Relaxed structures: In0.9375Ga0.0625As0.9375Sb0.0625/In0.625Al0.375As0.8125Sb0.1875 on InAs(001)

Each layer is strained to the substrate's lattice, and an alloy is one quasirandom cell.

Bulk In0.625Al0.375As0.8125Sb0.1875, strained in its (001) plane (6 Al, 13 As, 10 In and 3 Sb atoms), relaxed in r2SCAN+rVV10:
32
Lattice="8.6069 0 0 0 8.6069 0 0 0 11.8421" pbc="T T T"
In 4.231 8.596 0.682
In 0.108 0.071 0.796
Al 4.289 4.316 0.769
In 0.001 4.27 0.867
As 2.292 4.377 2.249
As 6.305 4.373 2.238
As 2.209 8.54 2.364
Sb 6.433 8.55 2.354
Al 2.292 6.423 3.68
In 2.213 2.191 3.776
In 6.402 2.28 3.847
Al 6.303 6.321 3.758
Sb 0.011 6.331 5.093
As 4.281 6.431 5.226
As 0.018 2.265 5.263
As 4.288 2.157 5.385
Al 4.29 4.3 6.614
Al 4.301 8.597 6.612
In 8.601 0.038 6.68
Al 0.012 4.236 6.703
As 2.182 4.273 7.933
As 6.424 4.272 7.94
As 2.287 0.023 8.048
As 6.312 0.024 8.053
In 2.279 6.404 9.457
In 6.322 6.416 9.482
In 2.205 2.204 9.574
In 6.4 2.188 9.601
Sb 0.011 6.454 11.015
As 0.017 2.185 11.08
As 4.285 6.324 11.142
As 4.285 2.281 11.191

A superlattice of the two layers (9 Al, 42 As, 1 Ga, 38 In and 6 Sb atoms), relaxed in r2SCAN:
96
Lattice="8.6069 0 0 0 8.6069 0 0 0 36.039" pbc="T T T"
In 8.604 0.023 0.845
In 4.273 4.359 0.801
In 4.304 8.539 0.767
In 0.03 4.266 0.884
As 6.43 4.318 2.317
As 2.185 8.585 2.345
As 6.419 8.587 2.344
As 2.178 4.318 2.375
In 6.393 2.168 3.834
In 2.214 2.15 3.854
In 6.435 6.435 3.879
In 2.172 6.451 3.901
As 8.602 2.147 5.268
As 8.602 6.458 5.366
As 4.308 2.242 5.459
As 4.309 6.359 5.459
In 8.605 0.038 6.825
In 0 4.265 6.82
Ga 4.304 4.302 6.871
In 4.306 8.603 6.885
As 2.231 4.281 8.271
As 6.376 4.281 8.269
As 2.129 0.023 8.359
As 6.479 0.024 8.358
In 2.084 6.434 9.8
In 6.525 6.436 9.793
In 2.168 2.174 9.882
In 6.439 2.172 9.876
As 4.308 2.15 11.425
As 8.603 2.162 11.387
Sb 4.309 6.468 11.443
As 8.603 6.453 11.399
In -0.001 0.016 12.943
In 8.592 4.298 12.92
In 4.323 4.21 13.031
In 4.305 0.106 13.061
As 2.128 0.041 14.534
As 6.479 0.041 14.542
As 2.123 4.277 14.453
As 6.49 4.275 14.514
In 2.17 6.421 15.961
In 6.44 6.448 16.007
In 2.123 2.204 16.055
In 6.483 2.173 16.103
As 0.023 6.445 17.472
As 4.284 6.354 17.536
As 0.023 2.181 17.633
As 4.281 2.283 17.585
In 4.226 0.004 18.94
Al 4.29 4.335 18.996
In 0.106 8.555 19.022
In 0.008 4.379 19.097
As 2.296 4.404 20.478
As 6.307 4.404 20.461
As 2.199 8.52 20.604
Sb 6.437 8.53 20.59
Al 2.304 6.423 21.93
In 2.193 2.195 21.981
In 6.419 2.288 22.044
Al 6.29 6.321 22.009
Sb 0.011 6.329 23.323
As 0.016 2.266 23.487
As 4.28 6.431 23.475
As 4.29 2.157 23.573
Al 4.302 0.001 24.831
Al 4.29 4.287 24.83
In 8.6 0.038 24.903
Al 0.012 4.234 24.926
As 2.184 4.266 26.148
As 6.421 4.266 26.154
As 2.29 0.025 26.268
As 6.309 0.024 26.273
In 2.284 6.398 27.671
In 6.314 6.409 27.695
In 2.206 2.204 27.792
In 6.398 2.188 27.817
Sb 0.009 6.452 29.218
As 0.015 2.184 29.285
As 4.286 2.287 29.409
As 4.285 6.312 29.364
In 4.234 8.596 30.727
In 0.104 0.073 30.837
Al 4.29 4.309 30.848
In 0.001 4.266 30.911
As 2.274 4.359 32.314
As 6.324 4.353 32.308
As 2.206 8.538 32.394
Sb 6.434 8.548 32.396
Al 2.264 6.427 33.707
In 2.193 2.166 33.842
Al 6.329 6.32 33.797
In 6.421 2.258 33.925
Sb 0.015 6.413 35.164
As 4.274 6.427 35.177
As 0.024 2.171 35.362
As 4.282 2.164 35.42
